Relaxed surfaces of SeTe2Sn3 (Cm)

Miller indices refer to the conventional cell with roughly a = 7.6 Å, b = 4.4 Å, c = 10.8 Å, beta = 90.2°. A slab's termination, or an adsorbate's site, needn't be the most stable one. Unless it was free, the lattice is the bulk crystal's, which may come from another functional.

A (11-2) slab (10 Se, 30 Sn and 20 Te atoms), relaxed in r2SCAN+rVV10 with the first 24 atoms held:
60
Lattice="8.869 0 0 0.0186 13.1398 0 0 0 29.8497" pbc="T T F"
Sn 2.111 2.325 13.368
Sn 6.546 2.325 13.368
Te 0.038 0.094 13.499
Te 4.472 0.094 13.499
Sn 2.114 6.449 13.546
Sn 6.549 6.449 13.546
Sn 2.139 10.963 13.464
Sn 6.573 10.963 13.464
Se 0.077 4.417 13.563
Se 4.512 4.417 13.563
Te 0.052 8.73 13.588
Te 4.487 8.73 13.588
Sn 4.371 4.53 16.482
Sn 8.805 4.53 16.482
Sn 4.38 0.029 16.578
Sn 8.814 0.029 16.578
Te 2.297 2.299 16.613
Te 6.732 2.299 16.613
Se 2.337 6.622 16.677
Se 6.771 6.622 16.677
Sn 4.374 8.654 16.66
Sn 8.808 8.654 16.66
Te 2.312 10.936 16.702
Te 6.746 10.936 16.702
Te 0.02 8.821 7.331
Te 0.053 4.33 7.373
Te 4.369 4.315 7.364
Sn 6.605 6.867 7.41
Te 4.424 8.878 7.354
Sn 6.621 11.181 7.427
Se 8.715 0.024 7.515
Sn 6.617 1.932 7.503
Sn 2.163 2.208 7.543
Sn 2.165 6.557 7.464
Se 4.605 13.132 7.528
Sn 4.367 0.075 10.213
Sn 8.85 0.098 10.183
Sn 0.031 8.795 10.224
Sn 4.426 4.255 10.258
Sn 8.785 4.267 10.288
Sn 4.358 8.82 10.255
Se 2.238 2.14 10.368
Se 6.662 2.16 10.357
Te 6.659 6.519 10.437
Te 6.683 10.988 10.441
Te 2.231 6.505 10.473
Te 2.226 11.001 10.454
Sn 6.633 6.678 19.448
Sn 2.261 6.564 19.47
Sn 6.149 10.9 19.543
Sn 6.643 2.201 19.588
Sn 2.197 2.378 19.592
Sn 2.321 10.758 19.636
Te 0.12 4.53 19.725
Te 4.574 4.527 19.725
Se 4.533 8.811 19.721
Se 0.249 8.854 19.707
Te 0.119 0.07 19.79
Te 4.508 0.087 19.839
Sn 8.344 10.833 21.416

A (201) slab (4 Se, 12 Sn and 8 Te atoms), relaxed in r2SCAN+rVV10 with the first 8 atoms held:
24
Lattice="4.392 0 0 -2.196 11.4203 0 0 0 28.0259" pbc="T T F"
Te 2.196 7.211 11.913
Sn 0 9.322 12.334
Se 2.196 11.407 13.176
Sn 2.196 1.859 13.651
Te 0 4.144 14.375
Sn 2.196 6.259 14.82
Te 0 8.536 15.53
Sn 2.196 10.647 15.952
Te 0.002 1.129 7.189
Sn 2.198 3.042 7.659
Te 0.003 5.791 8.319
Sn 2.2 7.72 8.907
Se 0.001 10.021 9.696
Sn 0.001 0.371 10.018
Te 2.195 2.793 10.703
Sn 0.001 4.867 11.123
Se 2.195 1.328 16.834
Sn -0.002 3.265 17.324
Te 2.194 5.527 17.944
Sn 0 7.765 18.371
Te 2.195 9.898 19.213
Sn 2.196 0.512 19.443
Se -0.007 2.831 20.308
Sn 2.19 4.492 20.721
